Relaxed structures from a DFT study of randomly placed Al vacancies in Al3Nb (I4/mmm); D022 structure, 6.2 per 100 lattice sites, or 8% of the Al sites

They can include metastable forms, forms that only their symmetry keeps from distorting, and reference structures, such as a clean host or a free molecule. Many lattices were held, and may come from another functional. Learned potentials proposed many of the starting structures, and made any amorphous part.

A periodic cell (132 Al and 48 Nb atoms), relaxed in PBEsol with the lattice free:
180
Lattice="-7.5683 7.585 -8.6343 3.7883 11.3763 8.6292 11.3571 3.7978 -8.6338" pbc="T T T"
Al 1.871 11.383 -15.067
Al 3.808 13.283 -15.103
Nb 1.929 9.452 -12.994
Nb 5.686 9.541 -13.026
Al 7.511 7.599 -12.947
Al 3.748 11.376 -12.939
Nb 5.646 13.272 -12.913
Al 3.785 15.186 -12.911
Nb 5.681 17.043 -12.935
Al -1.69 11.205 -10.956
Al 1.8 7.652 -10.812
Al 3.864 9.358 -10.823
Al 7.439 9.355 -10.812
Al 1.836 11.274 -10.848
Al 5.666 11.359 -10.814
Al 0.016 13.236 -10.832
Al 3.747 13.261 -10.793
Al 7.551 13.269 -10.777
Al 5.703 18.967 -10.795
Al 5.669 15.181 -10.743
Al 3.814 17.091 -10.732
Al 5.651 5.742 -8.657
Nb -3.753 7.586 -8.721
Al 5.669 9.415 -8.699
Al -1.876 9.476 -8.654
Al 1.838 9.481 -8.725
Nb 3.782 11.317 -8.694
Nb 3.761 15.205 -8.672
Nb 7.593 18.996 -8.667
Al 9.475 5.7 -8.62
Nb 0.009 7.579 -8.603
Nb 3.719 7.591 -8.587
Nb 7.605 7.591 -8.59
Al -5.604 9.482 -8.615
Al 9.466 9.487 -8.637
Nb 0.012 11.401 -8.634
Nb 7.54 11.371 -8.634
Al -1.873 13.267 -8.643
Al 1.948 13.271 -8.612
Al 5.604 13.295 -8.594
Al 9.45 13.259 -8.621
Nb 7.572 15.133 -8.635
Nb 0.014 15.168 -8.627
Al 1.923 17.096 -8.579
Al 5.686 20.86 -8.638
Al -3.749 5.717 -6.561
Al 7.494 17.032 -6.553
Al -0.017 5.679 -6.529
Al 3.713 5.677 -6.484
Al 1.873 7.586 -6.47
Al 5.66 7.571 -6.47
Al 9.459 7.612 -6.464
Al -5.564 7.696 -6.511
Al -1.935 7.681 -6.522
Al 11.415 9.446 -6.462
Al 0.036 9.539 -6.475
Al 3.777 9.495 -6.487
Al 7.51 9.523 -6.477
Al -5.518 11.242 -6.478
Al -2.019 11.242 -6.48
Al 9.466 11.362 -6.46
Al 2.044 11.509 -6.47
Al 5.535 11.494 -6.489
Al -0.015 13.228 -6.468
Al 7.528 13.272 -6.472
Al 2.009 15.049 -6.465
Al 5.557 15.107 -6.512
Al 9.446 15.17 -6.485
Al 0.1 17.025 -6.457
Al 3.754 17.101 -6.513
Al 5.691 18.958 -6.537
Al 9.454 18.964 -6.518
Al 7.613 20.911 -6.507
Al 5.707 3.831 -6.449
Al 7.583 5.689 -6.431
Al -3.762 13.271 -6.43
Al -1.888 15.17 -6.426
Al 3.793 20.863 -6.449
Al 3.787 3.803 -4.476
Al 0.035 3.802 -4.426
Al -3.77 7.641 -4.429
Al 0.008 7.585 -4.351
Nb 5.677 9.468 -4.352
Nb 9.452 17.038 -4.374
Al 3.747 19.006 -4.37
Nb -1.902 5.687 -4.331
Nb 1.904 5.71 -4.295
Nb 5.678 5.707 -4.323
Nb 9.479 5.709 -4.322
Al 3.797 7.593 -4.306
Al 7.571 7.569 -4.301
Nb -1.854 9.48 -4.263
Nb 1.917 9.503 -4.302
Nb 9.452 9.505 -4.311
Al -3.784 11.351 -4.312
Al 0.011 11.378 -4.332
Al 3.839 11.429 -4.295
Al 7.515 11.383 -4.274
Al 11.395 11.375 -4.275
Nb -1.881 13.233 -4.313
Nb 1.886 13.264 -4.26
Nb 5.707 13.318 -4.299
Nb 9.446 13.261 -4.297
Al 3.791 15.138 -4.346
Al -0.021 15.152 -4.298
Al 7.559 15.188 -4.322
Al 11.344 15.175 -4.291
Nb 1.902 17.028 -4.294
Nb -1.892 17.051 -4.316
Nb 5.666 17.081 -4.338
Al 7.615 18.964 -4.324
Al 0.019 1.904 -2.18
Al 3.821 1.905 -2.224
Al -1.904 3.792 -2.167
Al 1.908 3.797 -2.182
Al 3.857 5.629 -2.191
Al 0.023 5.707 -2.169
Al -1.947 7.539 -2.164
Al 5.697 7.608 -2.157
Al -1.9 11.365 -2.151
Al -3.808 13.282 -2.161
Al -0.004 13.271 -2.151
Al -1.915 15.177 -2.211
Al 5.724 15.211 -2.153
Al 13.216 15.229 -2.162
Al 7.659 17.225 -2.157
Al 11.205 17.19 -2.165
Al -1.858 18.956 -2.193
Al 2.011 19.093 -2.191
Al 1.972 7.614 -2.149
Al 9.421 7.645 -2.146
Al 0.002 9.455 -2.148
Al 3.936 9.634 -2.145
Al 7.45 9.631 -2.122
Al 1.917 11.378 -2.134
Al 9.45 11.39 -2.117
Al 7.423 13.129 -2.101
Al 3.938 13.175 -2.103
Al 11.346 13.289 -2.131
Al 1.939 15.131 -2.115
Al 9.387 15.149 -2.132
Al 0.101 17.073 -2.131
Al 3.74 17.074 -2.105
Nb 3.81 3.81 -0.078
Al -1.851 17.076 -0.055
Nb 0.017 0.019 -0.018
Nb 0.021 3.793 -0.012
Al 1.922 5.694 0.027
Nb 0.007 7.575 0.009
Nb 3.816 7.592 0.023
Al 1.905 9.467 0.022
Al 5.713 9.543 0.015
Nb -0.003 11.37 0.011
Nb 11.339 11.426 0.005
Al -1.94 13.265 -0.034
Al 1.892 13.296 -0.003
Nb -0.022 15.145 -0.011
Nb 3.805 15.126 -0.012
Nb 11.365 15.211 -0.003
Al 5.645 17.031 0.011
Nb 3.754 11.373 0.071
Al 5.701 13.241 0.129
Nb 7.568 15.158 0.053
Nb 7.649 11.411 0.154
Al 9.477 13.301 0.198
Al -0.011 13.278 2.148
Al 1.895 15.195 2.096
Al 1.933 7.577 2.233
Al 0.003 9.471 2.177
Al 3.792 9.459 2.22
Al 1.904 11.393 2.179
Al 5.697 11.359 2.192
Al 3.815 13.322 2.162
Nb 9.32 13.205 4.111
Al 7.557 11.313 4.211
Nb 1.867 9.509 4.326
Al 3.786 11.361 4.322
Nb 1.884 13.294 4.313
Nb 5.706 13.263 4.279
Al 3.774 9.48 6.424

A periodic cell (132 Al and 48 Nb atoms), relaxed in PBEsol with the lattice free:
180
Lattice="13.2594 -1.9147 -4.3091 -1.8904 5.6863 -12.8898 5.6677 13.2959 4.3095" pbc="T T T"
Al 9.649 3.83 -15.024
Al 7.614 5.632 -15.023
Al 9.579 7.444 -15.038
Al 13.12 7.435 -15.041
Al 7.568 3.747 -12.853
Al 11.367 3.787 -12.899
Nb 1.863 5.681 -12.892
Nb 5.668 5.658 -12.875
Al 11.358 7.509 -12.927
Al 3.776 7.563 -12.907
Al 7.569 7.563 -12.921
Nb 9.473 9.449 -12.876
Nb 5.673 9.454 -12.894
Nb 13.246 9.459 -12.886
Al 7.572 11.365 -12.884
Al 11.349 11.369 -12.857
Nb 13.249 13.266 -12.883
Al 15.163 15.14 -12.853
Nb 9.435 5.654 -12.821
Al 11.341 1.883 -10.753
Al 3.782 13.271 -10.764
Al 5.671 3.71 -10.658
Al 9.451 3.767 -10.722
Al 3.759 5.632 -10.72
Al 7.559 5.658 -10.696
Al 11.365 5.663 -10.71
Al -0.193 5.841 -10.727
Al 5.675 7.545 -10.719
Al 9.466 7.542 -10.72
Al 1.864 7.568 -10.734
Al 13.269 7.582 -10.731
Al 3.79 9.466 -10.736
Al 7.578 9.45 -10.734
Al 11.353 9.459 -10.723
Al 1.853 11.335 -10.734
Al 5.687 11.38 -10.724
Al 9.472 11.389 -10.678
Al 13.254 11.372 -10.727
Al 7.581 13.275 -10.669
Al 11.346 13.282 -10.669
Al 15.161 13.267 -10.702
Al 9.441 15.156 -10.667
Al 13.29 15.204 -10.712
Al 11.343 17.065 -10.716
Al 9.426 1.909 -8.554
Nb 3.691 3.73 -8.588
Nb 0.01 3.79 -8.567
Nb 7.572 3.789 -8.584
Nb 11.381 3.779 -8.616
Al 1.879 5.677 -8.592
Al 13.27 5.69 -8.566
Nb 7.591 7.545 -8.555
Nb 3.776 7.562 -8.587
Nb 11.371 7.574 -8.599
Al 5.722 9.437 -8.574
Al 1.901 9.494 -8.585
Al 13.284 9.473 -8.56
Nb 7.571 11.335 -8.643
Nb 3.818 11.368 -8.567
Nb 11.391 11.35 -8.594
Nb 15.142 11.387 -8.641
Al 1.905 13.277 -8.576
Nb 3.802 15.153 -8.568
Nb 7.538 15.204 -8.559
Nb 11.342 15.18 -8.557
Nb 15.146 15.16 -8.579
Al 5.659 17.052 -8.576
Al 5.667 5.619 -8.541
Nb 0.032 7.592 -8.521
Al 9.46 9.468 -8.498
Al 13.238 13.282 -8.537
Al 9.434 17.044 -8.525
Al 9.465 5.655 -8.426
Al 5.728 13.289 -8.417
Al 7.855 13.172 -6.703
Al 13.208 0.017 -6.477
Al 3.793 1.884 -6.545
Al 1.834 3.66 -6.482
Al 5.694 3.742 -6.451
Al 13.211 3.795 -6.456
Al 15.284 9.598 -6.483
Al 5.844 11.198 -6.489
Al 15.245 13.201 -6.474
Al 11.257 13.278 -6.454
Al 9.476 -0.006 -6.44
Al 7.678 1.996 -6.398
Al 11.256 1.969 -6.435
Al 3.772 5.649 -6.439
Al 7.643 5.558 -6.365
Al 0.018 5.697 -6.425
Al 11.254 5.693 -6.421
Al 1.908 7.588 -6.415
Al 5.708 7.59 -6.44
Al 13.27 7.598 -6.441
Al 11.324 9.412 -6.436
Al 3.81 9.493 -6.411
Al 9.438 11.245 -6.449
Al 1.935 11.412 -6.412
Al 13.242 11.378 -6.443
Al 3.86 13.361 -6.381
Al 13.233 15.118 -6.377
Al 3.909 16.922 -6.354
Al 7.403 17.095 -6.426
Al 9.367 15.229 -6.346
Nb 6.255 14.792 -5.309
Nb 13.242 1.932 -4.353
Al 11.276 3.795 -4.361
Al 7.574 7.586 -4.429
Al 11.317 7.608 -4.355
Al 7.574 0.003 -4.333
Nb 1.876 1.876 -4.32
Nb 5.669 1.859 -4.308
Al -0.004 3.78 -4.346
Al 3.812 3.77 -4.345
Al 15.139 3.778 -4.297
Nb 1.893 5.685 -4.281
Nb 5.664 5.695 -4.289
Nb 13.239 5.691 -4.288
Al 3.796 7.587 -4.269
Al 15.171 7.581 -4.308
Nb 1.931 9.508 -4.281
Nb 9.421 9.511 -4.269
Nb 13.252 9.492 -4.284
Nb 17.024 9.468 -4.273
Al 11.328 11.426 -4.316
Al 15.18 11.381 -4.35
Al 7.416 11.53 -4.326
Al 3.97 11.561 -4.268
Nb 13.274 13.248 -4.289
Nb 9.418 13.319 -4.328
Nb 17.013 13.317 -4.284
Al 11.438 -0.038 -4.242
Nb 9.509 1.8 -4.243
Nb 9.463 5.744 -4.247
Nb 5.671 9.482 -4.247
Al 7.515 13.407 -2.27
Al 5.397 15.063 -2.338
Al 5.672 -0.016 -2.155
Al 3.772 1.888 -2.161
Al 7.587 1.881 -2.202
Al 9.473 3.75 -2.201
Al 1.872 3.795 -2.155
Al 5.708 3.776 -2.204
Al 13.236 3.762 -2.156
Al 7.578 5.664 -2.193
Al 11.344 5.688 -2.152
Al 9.428 11.436 -2.182
Al 13.241 11.39 -2.151
Al 11.39 13.36 -2.217
Al 3.796 5.677 -2.144
Al 15.136 5.681 -2.141
Al 1.891 7.584 -2.13
Al 5.688 7.616 -2.09
Al 9.446 7.592 -2.138
Al 13.235 7.597 -2.144
Al 3.776 9.485 -2.088
Al 7.557 9.508 -2.094
Al 11.328 9.509 -2.148
Al 15.152 9.48 -2.144
Al 17.048 11.374 -2.149
Al 5.635 11.301 -2.033
Al 5.598 13.295 -0.139
Al 9.451 13.298 -0.064
Al 1.815 1.894 0.02
Nb 3.769 3.775 0.001
Al 5.676 5.701 -0.016
Nb 3.752 7.557 0.023
Nb 7.583 7.566 0.011
Nb 11.351 7.598 0.027
Al 9.413 9.5 0.023
Al 13.245 9.489 0.042
Nb 7.548 11.445 -0.03
Nb 11.343 11.388 0.016
Nb 15.151 11.382 0.017
Al 3.808 9.481 2.111
Al 7.537 9.473 2.115
Al 5.665 11.366 2.089
Al 7.522 13.301 2.134
Al 9.438 11.392 2.156
Nb 5.671 13.238 4.257

A periodic cell (132 Al and 48 Nb atoms), relaxed in PBEsol with the lattice free:
180
Lattice="-1.8803 -13.2176 -4.3375 13.2423 -1.9002 -4.3366 5.6893 -5.6818 13.0446" pbc="T T T"
Al 9.42 -15.12 -6.507
Al 11.502 -13.333 -6.508
Al 7.484 -13.15 -6.486
Al 9.574 -11.302 -6.498
Al 7.532 -15.1 -4.451
Al 11.407 -15.112 -4.387
Al 7.54 -11.325 -4.401
Al 7.565 -7.494 -4.429
Nb 9.478 -5.651 -4.356
Nb 1.977 -13.244 -4.334
Nb 9.483 -13.215 -4.311
Al 3.79 -11.304 -4.31
Al 11.343 -11.244 -4.335
Nb 5.687 -9.41 -4.275
Nb 9.418 -9.413 -4.268
Nb 13.231 -5.649 -4.35
Al 11.34 -3.765 -4.319
Nb 5.677 -13.2 -4.237
Nb 13.223 -13.168 -4.245
Nb 13.262 -9.418 -4.244
Al 11.351 -7.57 -4.158
Al 11.363 -17.058 -2.158
Al 9.472 -15.121 -2.171
Al 7.604 -13.192 -2.157
Al 5.782 -7.473 -2.156
Al 9.307 -7.411 -2.157
Al 3.85 -5.616 -2.162
Al 11.351 -5.586 -2.176
Al 5.918 -3.779 -2.176
Al 9.235 -3.814 -2.162
Al 13.368 -3.666 -2.176
Al 5.713 -15.108 -2.142
Al 13.245 -15.134 -2.144
Al 3.748 -13.237 -2.149
Al 11.359 -13.214 -2.138
Al 1.734 -11.386 -2.128
Al 5.674 -11.337 -2.131
Al 9.542 -11.26 -2.14
Al 13.187 -11.281 -2.126
Al 3.774 -9.432 -2.136
Al 7.582 -9.442 -2.149
Al -0.113 -9.32 -2.137
Al 1.88 -7.52 -2.13
Al 1.808 -13.222 -0.052
Al 13.241 -9.42 -0.054
Nb 11.31 -7.582 -0.121
Al 5.752 -1.889 -0.15
Al 9.472 -17.028 -0.008
Al 13.27 -17.03 0.013
Nb 3.778 -15.112 0.025
Nb 7.585 -15.121 0.015
Nb 11.37 -15.129 0.017
Al 5.679 -13.23 0.015
Al 9.479 -13.228 0.025
Al 13.27 -13.24 0.041
Nb 3.766 -11.347 0.031
Nb 7.581 -11.341 0.029
Al 9.485 -9.46 -0.008
Al 1.886 -9.416 0.006
Al 5.672 -9.447 0.025
Nb 3.794 -7.532 0.013
Al 13.217 -5.761 -0.044
Al 5.725 -5.656 -0.026
Al 9.437 -5.673 -0.007
Al 1.874 -5.637 0.036
Nb 3.793 -3.759 0.002
Nb 11.361 -3.776 0.013
Al 1.904 -1.835 0
Nb 11.381 -11.356 0.056
Nb 7.572 -7.59 0.075
Nb 15.103 -3.855 0.068
Nb 7.58 -3.78 0.105
Al 11.483 -5.847 2.148
Al 13.267 -18.915 2.196
Al 7.531 -17.082 2.153
Al 11.389 -17.018 2.183
Al 15.179 -17.037 2.189
Al 1.867 -15.173 2.18
Al 9.46 -15.154 2.179
Al 5.694 -15.13 2.18
Al 13.297 -15.125 2.2
Al 11.373 -13.264 2.217
Al 3.762 -13.246 2.179
Al 7.599 -13.228 2.199
Al 15.213 -13.212 2.205
Al 1.873 -11.31 2.191
Al 5.678 -11.348 2.188
Al 9.53 -11.308 2.203
Al 13.258 -11.341 2.185
Al 3.774 -9.431 2.191
Al 7.585 -9.441 2.242
Al 15.049 -9.374 2.178
Al 11.486 -9.329 2.176
Al 5.709 -7.561 2.228
Al 9.467 -7.569 2.201
Al 1.862 -7.494 2.181
Al 15.067 -5.84 2.175
Al 3.788 -5.655 2.174
Al 7.56 -5.677 2.238
Al 1.823 -3.821 2.17
Al 9.508 -3.84 2.18
Al 5.641 -3.721 2.173
Al 3.625 -1.798 2.176
Nb 9.491 -17.036 4.237
Nb 5.652 -17.035 4.285
Nb 13.32 -17.019 4.318
Al 3.805 -15.138 4.349
Nb 5.714 -13.248 4.347
Nb 5.674 -9.509 4.293
Al 11.377 -7.586 4.327
Al 15.105 -7.588 4.308
Nb 1.927 -5.694 4.314
Nb 9.482 -5.702 4.337
Nb 5.652 -5.634 4.291
Al 3.768 -3.791 4.337
Al 7.576 -3.825 4.344
Al 15.163 -18.919 4.408
Al 7.592 -15.208 4.44
Al 15.242 -15.14 4.435
Nb 9.476 -13.266 4.356
Nb 13.272 -13.292 4.351
Nb 1.918 -13.241 4.355
Al 3.8 -11.349 4.375
Al 7.599 -11.327 4.378
Nb 9.502 -9.479 4.351
Nb 13.255 -9.488 4.376
Nb 16.985 -9.478 4.409
Nb 1.91 -9.443 4.364
Al 3.859 -7.572 4.365
Nb 13.256 -5.675 4.392
Al 11.376 -15.202 4.471
Al 11.398 -11.384 4.459
Al 15.112 -11.375 4.451
Al 11.376 -18.882 4.557
Al 7.461 -9.241 6.426
Al 7.462 -5.902 6.418
Al 9.427 -18.605 6.524
Al 3.822 -17.055 6.499
Al 9.487 -15.402 6.54
Al 5.821 -15.296 6.546
Al 13.217 -15.215 6.545
Al 3.871 -13.279 6.521
Al 7.617 -13.31 6.546
Al 11.344 -13.273 6.542
Al 5.72 -11.314 6.518
Al 9.435 -11.311 6.535
Al 11.427 -9.521 6.527
Al 15.081 -9.522 6.538
Al 3.885 -9.296 6.508
Al 9.509 -7.596 6.489
Al 13.254 -7.582 6.529
Al 17.009 -7.612 6.517
Al 3.875 -5.819 6.498
Al 11.373 -5.69 6.505
Al 5.69 -3.842 6.495
Al 15.236 -13.338 6.554
Al 17.038 -11.353 6.555
Al 5.713 -9.389 8.628
Al 5.689 -5.761 8.607
Al 5.764 -17.075 8.711
Nb 3.835 -15.188 8.653
Al 5.648 -13.233 8.735
Al 9.474 -13.239 8.717
Nb 7.571 -11.353 8.716
Nb 3.822 -11.284 8.662
Nb 11.337 -11.345 8.689
Al 9.482 -9.458 8.695
Al 13.252 -9.477 8.68
Nb 7.634 -7.565 8.723
Nb 11.358 -7.561 8.665
Nb 15.143 -7.564 8.682
Al 9.474 -5.645 8.703
Nb 3.796 -3.822 8.683
Nb 7.572 -15.098 8.777
Al 7.737 -5.574 10.847
Al 5.556 -11.442 10.883
Al 7.563 -9.473 10.878
Al 9.563 -7.57 10.858
Al 5.731 -7.523 10.863
Nb 5.677 -5.671 12.989
